Relaxed surfaces of CoPtGe2 (P21/m)

Miller indices refer to the conventional cell with roughly a = 5.4 Å, b = 3.6 Å, c = 6.1 Å, beta = 90.3°. A slab's termination, or an adsorbate's site, needn't be the most stable one. Unless it was free, the lattice is the bulk crystal's, which may come from another functional.

A (011) slab (6 Co, 12 Ge and 6 Pt atoms), relaxed in r2SCAN:
24
Lattice="5.361 0 0 -0.0425 7.0753 0 0 0 22.4316" pbc="T T F"
Ge 0.825 0.886 7.24
Ge 1.537 4.424 7.356
Pt 2.7 2.359 8.093
Co -0.01 5.95 8.131
Co 0.048 2.892 8.249
Pt 2.639 6.463 8.195
Ge 3.84 4.417 9.006
Ge 4.425 0.882 9.173
Ge 1.363 2.603 10.19
Ge 0.942 6.231 10.21
Co 5.316 4.236 11.019
Pt 2.678 0.716 11.209
Pt 2.641 4.568 11.222
Co 0.002 1.048 11.413
Ge 3.956 2.681 12.242
Ge 4.334 6.127 12.222
Ge 0.893 4.402 13.258
Ge 1.479 0.867 13.425
Co 5.271 2.392 14.183
Pt 2.637 5.896 14.237
Pt 2.619 2.925 14.339
Co 5.286 6.409 14.301
Ge 3.781 0.859 15.076
Ge 4.494 4.398 15.191

A (011) slab with H added as an adsorbate (12 Co, 24 Ge, 1 H and 12 Pt atoms), relaxed in r2SCAN with the first 24 atoms held:
49
Lattice="5.3185 7.0753 0 -5.4035 7.0753 0 0 0 22.4316" pbc="T T F"
Ge -4.579 7.961 5.99
Ge 0.782 7.961 5.99
Ge 1.537 4.424 6.106
Ge 1.495 11.499 6.106
Pt -2.704 9.434 6.843
Pt 2.657 9.434 6.843
Co -0.01 5.95 6.881
Pt -2.722 6.463 6.945
Pt 2.639 6.463 6.945
Co -0.053 13.025 6.881
Co 0.048 2.892 6.999
Co 0.005 9.967 6.999
Ge -1.521 4.417 7.756
Ge -1.564 11.492 7.756
Ge -0.978 7.957 7.923
Ge 4.383 7.957 7.923
Ge 1.363 2.603 8.94
Ge 1.32 9.678 8.94
Ge -4.419 6.231 8.96
Ge 0.942 6.231 8.96
Co -0.045 4.236 9.769
Co -0.087 11.311 9.769
Pt -2.726 7.791 9.959
Pt 2.635 7.791 9.959
Pt -2.722 4.557 9.971
Pt 2.641 4.56 9.973
Co 0.008 1.037 10.176
Co -0.036 8.111 10.156
Ge -1.397 2.677 10.987
Ge -1.038 6.13 10.968
Ge 4.331 6.124 10.97
Ge -1.436 9.748 10.989
Ge 0.885 4.429 12.012
Ge 0.85 11.474 12.012
Ge -3.881 7.953 12.212
Ge 1.437 7.958 12.185
Co -0.081 2.409 12.922
Co -0.147 9.459 12.939
Pt -2.714 5.895 12.951
Pt 2.646 5.909 12.98
Co -0.086 6.447 13.034
Pt -2.783 10.024 13.048
Co -0.11 13.493 13.038
Pt 2.59 10.016 13.077
Ge 3.748 7.95 13.808
Ge -0.87 4.441 13.931
Ge -0.916 11.46 13.919
Ge -1.648 7.943 14.001
H -2.058 7.959 15.485

A (011) slab with H added as an adsorbate (12 Co, 24 Ge, 1 H and 12 Pt atoms), relaxed in r2SCAN with the first 24 atoms held:
49
Lattice="5.3185 7.0753 0 -5.4035 7.0753 0 0 0 22.4316" pbc="T T F"
Ge -4.579 7.961 5.99
Ge 0.782 7.961 5.99
Ge 1.537 4.424 6.106
Ge 1.495 11.499 6.106
Pt -2.704 9.434 6.843
Pt 2.657 9.434 6.843
Co -0.01 5.95 6.881
Pt -2.722 6.463 6.945
Pt 2.639 6.463 6.945
Co -0.053 13.025 6.881
Co 0.048 2.892 6.999
Co 0.005 9.967 6.999
Ge -1.521 4.417 7.756
Ge -1.564 11.492 7.756
Ge -0.978 7.957 7.923
Ge 4.383 7.957 7.923
Ge 1.363 2.603 8.94
Ge 1.32 9.678 8.94
Ge -4.419 6.231 8.96
Ge 0.942 6.231 8.96
Co -0.045 4.236 9.769
Co -0.087 11.311 9.769
Pt -2.726 7.791 9.959
Pt 2.635 7.791 9.959
Pt -2.717 4.57 9.976
Pt 2.642 4.57 9.979
Co 0.002 1.057 10.173
Co -0.046 8.129 10.165
Ge -1.4 2.686 11
Ge -1.031 6.134 10.969
Ge 4.333 6.127 10.973
Ge -1.465 9.76 11.007
Ge 0.9 4.423 11.987
Ge 0.854 11.465 12.006
Ge -3.937 7.929 12.143
Ge 1.446 7.955 12.175
Co -0.146 9.466 12.92
Co -0.028 2.423 13.038
Pt -2.732 5.907 12.971
Pt 2.643 5.908 12.99
Co -0.065 6.412 13.045
Pt 2.605 10.008 13.094
Co -0.113 13.467 13.051
Pt -2.792 9.967 13.204
Ge 3.764 7.938 13.829
Ge -1.596 7.913 13.856
Ge -0.895 4.446 13.97
Ge -0.908 11.475 13.963
H 1.145 2.766 14.155

A (011) slab with S added as an adsorbate (12 Co, 24 Ge, 12 Pt and 1 S atoms), relaxed in r2SCAN with the first 24 atoms held:
49
Lattice="5.3185 7.0753 0 -5.4035 7.0753 0 0 0 22.4316" pbc="T T F"
Ge -4.579 7.961 5.99
Ge 0.782 7.961 5.99
Ge 1.537 4.424 6.106
Ge 1.495 11.499 6.106
Pt -2.704 9.434 6.843
Pt 2.657 9.434 6.843
Co -0.01 5.95 6.881
Pt -2.722 6.463 6.945
Pt 2.639 6.463 6.945
Co -0.053 13.025 6.881
Co 0.048 2.892 6.999
Co 0.005 9.967 6.999
Ge -1.521 4.417 7.756
Ge -1.564 11.492 7.756
Ge -0.978 7.957 7.923
Ge 4.383 7.957 7.923
Ge 1.363 2.603 8.94
Ge 1.32 9.678 8.94
Ge -4.419 6.231 8.96
Ge 0.942 6.231 8.96
Co -0.045 4.236 9.769
Co -0.087 11.311 9.769
Pt -2.726 7.791 9.959
Pt 2.635 7.791 9.959
Pt 2.638 4.548 9.987
Pt -2.725 4.57 9.987
Co -0.051 8.122 10.132
Co -0.011 1.048 10.166
Ge -1.408 2.697 10.99
Ge -1.032 6.139 11.036
Ge 4.328 6.114 10.975
Ge -1.419 9.745 11.072
Ge 0.89 4.427 12.016
Ge 0.842 11.462 12.03
Ge 1.404 7.946 12.115
Ge -3.91 7.956 12.138
Co -0.09 2.414 12.922
Pt -2.736 5.941 13.031
Pt 2.637 5.925 12.98
Co -0.108 13.479 13.048
Co -0.128 9.473 13.086
Pt -2.807 9.974 13.131
Pt 2.572 9.978 13.088
Co -0.085 6.422 13.162
Ge 3.752 7.939 13.808
Ge -0.921 4.418 13.917
Ge -0.977 11.471 13.943
Ge -2.241 7.926 14.465
S 0.024 7.969 14.72

A (011) slab with S added as an adsorbate (12 Co, 24 Ge, 12 Pt and 1 S atoms), relaxed in r2SCAN with the first 24 atoms held:
49
Lattice="5.3185 7.0753 0 -5.4035 7.0753 0 0 0 22.4316" pbc="T T F"
Ge -4.579 7.961 5.99
Ge 0.782 7.961 5.99
Ge 1.537 4.424 6.106
Ge 1.495 11.499 6.106
Pt -2.704 9.434 6.843
Pt 2.657 9.434 6.843
Co -0.01 5.95 6.881
Pt -2.722 6.463 6.945
Pt 2.639 6.463 6.945
Co -0.053 13.025 6.881
Co 0.048 2.892 6.999
Co 0.005 9.967 6.999
Ge -1.521 4.417 7.756
Ge -1.564 11.492 7.756
Ge -0.978 7.957 7.923
Ge 4.383 7.957 7.923
Ge 1.363 2.603 8.94
Ge 1.32 9.678 8.94
Ge -4.419 6.231 8.96
Ge 0.942 6.231 8.96
Co -0.045 4.236 9.769
Co -0.087 11.311 9.769
Pt -2.726 7.791 9.959
Pt 2.635 7.791 9.959
Pt -2.712 4.573 9.974
Pt 2.644 4.574 9.989
Co -0.011 1.064 10.174
Co -0.033 8.142 10.202
Ge -1.013 6.12 10.976
Ge 4.322 6.146 10.963
Ge -1.479 9.752 10.994
Ge -1.457 2.683 11.062
Ge 0.874 11.49 11.941
Ge 0.926 4.409 12.022
Ge 1.485 7.893 12.15
Ge -3.899 7.988 12.168
Co -0.083 2.398 12.933
Pt -2.717 5.916 12.933
Co -0.052 9.395 12.897
Co -0.097 13.507 13.011
Pt 2.656 5.934 13.054
Co -0.074 6.406 13.059
Pt -2.732 10.022 13.134
Pt 2.572 10.034 13.281
Ge -1.633 7.921 13.864
Ge 3.804 7.946 13.898
Ge -0.861 11.491 13.932
Ge -0.817 4.412 13.986
S 0.755 10.115 14.883

A (011) slab (12 Co, 24 Ge and 12 Pt atoms), relaxed in r2SCAN with the first 24 atoms held:
48
Lattice="5.3185 7.0753 0 -5.4035 7.0753 0 0 0 22.4316" pbc="T T F"
Ge -4.579 7.961 5.99
Ge 0.782 7.961 5.99
Ge 1.537 4.424 6.106
Ge 1.495 11.499 6.106
Pt -2.704 9.434 6.843
Pt 2.657 9.434 6.843
Co -0.01 5.95 6.881
Pt -2.722 6.463 6.945
Pt 2.639 6.463 6.945
Co -0.053 13.025 6.881
Co 0.048 2.892 6.999
Co 0.005 9.967 6.999
Ge -1.521 4.417 7.756
Ge -1.564 11.492 7.756
Ge -0.978 7.957 7.923
Ge 4.383 7.957 7.923
Ge 1.363 2.603 8.94
Ge 1.32 9.678 8.94
Ge -4.419 6.231 8.96
Ge 0.942 6.231 8.96
Co -0.045 4.236 9.769
Co -0.087 11.311 9.769
Pt -2.726 7.791 9.959
Pt 2.635 7.791 9.959
Pt -2.72 4.565 9.973
Pt 2.641 4.565 9.972
Co 0.002 1.048 10.164
Co -0.04 8.122 10.164
Ge -1.403 2.681 10.993
Ge -1.028 6.128 10.971
Ge 4.333 6.127 10.973
Ge -1.446 9.755 10.994
Ge 0.898 4.402 12.009
Ge 0.854 11.475 12.01
Ge -3.921 7.944 12.174
Ge 1.443 7.944 12.174
Co -0.086 2.391 12.935
Co -0.128 9.467 12.933
Pt -2.719 5.897 12.986
Pt 2.643 5.895 12.988
Co -0.07 6.412 13.048
Co -0.111 13.485 13.05
Pt -2.78 10.002 13.091
Pt 2.582 10.002 13.09
Ge -1.623 7.935 13.825
Ge 3.743 7.934 13.825
Ge -0.862 4.399 13.942
Ge -0.905 11.475 13.944

A (001) slab (4 Co, 8 Ge and 4 Pt atoms), relaxed in r2SCAN:
16
Lattice="3.5605 0 0 0 5.361 0 0 0 25.4157" pbc="T T F"
Ge 2.67 4.5 7.371
Pt 0.89 2.778 7.965
Co 0.89 0.07 8.44
Ge 2.67 1.497 9.09
Ge 0.89 3.948 10.205
Co 2.67 0.017 10.909
Pt 2.67 2.684 11.398
Ge 0.89 0.936 12.207
Ge 2.67 4.424 13.209
Pt 0.89 2.677 14.018
Co 0.89 5.344 14.507
Ge 2.67 1.413 15.211
Ge 0.89 3.864 16.325
Co 2.67 5.291 16.976
Pt 2.67 2.583 17.451
Ge 0.89 0.861 18.045

A (001) slab with H added as an adsorbate (8 Co, 16 Ge, 1 H and 8 Pt atoms), relaxed in r2SCAN with the first 16 atoms held:
33
Lattice="3.5605 5.361 0 -3.5605 5.361 0 0 0 25.4157" pbc="T T F"
Ge -0.89 4.5 6.121
Ge 2.67 4.5 6.121
Pt 0.89 2.778 6.715
Pt 0.89 8.139 6.715
Co -2.67 5.431 7.19
Co 0.89 5.431 7.19
Ge -0.89 1.497 7.84
Ge -0.89 6.858 7.84
Ge 0.89 3.948 8.955
Ge 0.89 9.309 8.955
Co -0.89 5.378 9.659
Co 2.67 5.378 9.659
Pt -0.89 2.684 10.148
Pt -0.89 8.045 10.148
Ge -2.67 6.297 10.957
Ge 0.89 6.297 10.957
Ge -0.89 4.427 11.964
Ge 2.67 4.417 11.964
Pt 0.878 2.672 12.77
Pt 0.902 8.033 12.77
Co -2.674 5.351 13.259
Co 0.894 5.351 13.259
Ge -0.89 1.406 14.009
Ge -0.89 6.8 13.986
Ge 0.859 3.874 15.051
Ge 0.921 9.235 15.051
Co -0.89 5.365 15.762
Co 2.67 5.285 15.862
Pt -0.89 2.6 16.23
Pt -0.89 8.025 16.299
Ge -2.642 6.308 16.906
Ge 0.861 6.308 16.906
H 2.67 4.221 17.137

A (001) slab with H added as an adsorbate (8 Co, 16 Ge, 1 H and 8 Pt atoms), relaxed in r2SCAN with the first 16 atoms held:
33
Lattice="3.5605 5.361 0 -3.5605 5.361 0 0 0 25.4157" pbc="T T F"
Ge -0.89 4.5 6.121
Ge 2.67 4.5 6.121
Pt 0.89 2.778 6.715
Pt 0.89 8.139 6.715
Co -2.67 5.431 7.19
Co 0.89 5.431 7.19
Ge -0.89 1.497 7.84
Ge -0.89 6.858 7.84
Ge 0.89 3.948 8.955
Ge 0.89 9.309 8.955
Co -0.89 5.378 9.659
Co 2.67 5.378 9.659
Pt -0.89 2.684 10.148
Pt -0.89 8.045 10.148
Ge -2.67 6.297 10.957
Ge 0.89 6.297 10.957
Ge -0.894 4.425 11.968
Ge 2.674 4.425 11.968
Pt 0.89 2.687 12.757
Pt 0.89 8.03 12.778
Co -2.67 5.322 13.257
Co 0.89 5.358 13.263
Ge -0.868 1.415 13.947
Ge -0.912 6.776 13.947
Ge 0.89 3.938 15.115
Ge 0.89 9.156 15.112
Co -0.98 5.293 15.693
Co 2.76 5.293 15.693
Pt -0.814 2.553 16.186
Pt -0.966 7.914 16.186
Ge 0.89 6.206 16.685
Ge -2.67 6.181 17.06
H -2.67 6.05 18.6

A (001) slab with S added as an adsorbate (8 Co, 16 Ge, 8 Pt and 1 S atoms), relaxed in r2SCAN with the first 16 atoms held:
33
Lattice="3.5605 5.361 0 -3.5605 5.361 0 0 0 25.4157" pbc="T T F"
Ge -0.89 4.5 6.121
Ge 2.67 4.5 6.121
Pt 0.89 2.778 6.715
Pt 0.89 8.139 6.715
Co -2.67 5.431 7.19
Co 0.89 5.431 7.19
Ge -0.89 1.497 7.84
Ge -0.89 6.858 7.84
Ge 0.89 3.948 8.955
Ge 0.89 9.309 8.955
Co -0.89 5.378 9.659
Co 2.67 5.378 9.659
Pt -0.89 2.684 10.148
Pt -0.89 8.045 10.148
Ge -2.67 6.297 10.957
Ge 0.89 6.297 10.957
Ge -0.892 4.448 11.972
Ge 2.669 4.433 11.96
Pt 0.896 2.683 12.748
Pt 0.882 8.044 12.749
Co -2.684 5.354 13.272
Co 0.9 5.355 13.271
Ge -0.891 1.463 13.949
Ge -0.892 6.83 14.048
Ge 0.849 3.84 15.049
Ge 0.926 9.2 15.05
Co 2.669 5.246 15.596
Co -0.893 5.325 15.781
Pt -0.892 2.545 16.224
Pt -0.893 8.005 16.361
Ge -2.701 6.198 16.945
Ge 0.916 6.199 16.942
S 2.67 4.618 17.808

A (001) slab with S added as an adsorbate (8 Co, 16 Ge, 8 Pt and 1 S atoms), relaxed in r2SCAN with the first 16 atoms held:
33
Lattice="3.5605 5.361 0 -3.5605 5.361 0 0 0 25.4157" pbc="T T F"
Ge -0.89 4.5 6.121
Ge 2.67 4.5 6.121
Pt 0.89 2.778 6.715
Pt 0.89 8.139 6.715
Co -2.67 5.431 7.19
Co 0.89 5.431 7.19
Ge -0.89 1.497 7.84
Ge -0.89 6.858 7.84
Ge 0.89 3.948 8.955
Ge 0.89 9.309 8.955
Co -0.89 5.378 9.659
Co 2.67 5.378 9.659
Pt -0.89 2.684 10.148
Pt -0.89 8.045 10.148
Ge -2.67 6.297 10.957
Ge 0.89 6.297 10.957
Ge -0.863 4.434 11.974
Ge 2.643 4.434 11.974
Pt 0.89 8.027 12.703
Pt 0.89 2.693 12.783
Co -2.67 5.392 13.197
Co 0.89 5.349 13.366
Ge -0.87 1.422 14.028
Ge -0.91 6.783 14.028
Ge 0.89 9.224 14.875
Ge 0.89 3.875 15.198
Co -1.076 5.31 15.88
Co 2.856 5.31 15.88
Pt -1.036 2.613 16.232
Pt -0.745 7.974 16.232
Ge 0.89 6.146 16.772
S -2.67 5.083 17.442
Ge 0.89 1.974 17.634

A (001) slab (8 Co, 16 Ge and 8 Pt atoms), relaxed in r2SCAN with the first 16 atoms held:
32
Lattice="3.5605 5.361 0 -3.5605 5.361 0 0 0 25.4157" pbc="T T F"
Ge -0.89 4.5 6.121
Ge 2.67 4.5 6.121
Pt 0.89 2.778 6.715
Pt 0.89 8.139 6.715
Co -2.67 5.431 7.19
Co 0.89 5.431 7.19
Ge -0.89 1.497 7.84
Ge -0.89 6.858 7.84
Ge 0.89 3.948 8.955
Ge 0.89 9.309 8.955
Co -0.89 5.378 9.659
Co 2.67 5.378 9.659
Pt -0.89 2.684 10.148
Pt -0.89 8.045 10.148
Ge -2.67 6.297 10.957
Ge 0.89 6.297 10.957
Ge -0.89 4.418 11.964
Ge 2.67 4.42 11.963
Pt 0.891 2.669 12.771
Pt 0.89 8.03 12.771
Co -2.671 5.338 13.26
Co 0.89 5.338 13.26
Ge -0.89 1.409 13.966
Ge -0.89 6.767 13.965
Ge 0.891 3.856 15.082
Ge 0.89 9.218 15.084
Co -0.888 5.284 15.729
Co 2.668 5.285 15.727
Pt -0.889 2.577 16.205
Pt -0.89 7.934 16.204
Ge -2.671 6.208 16.803
Ge 0.892 6.212 16.807
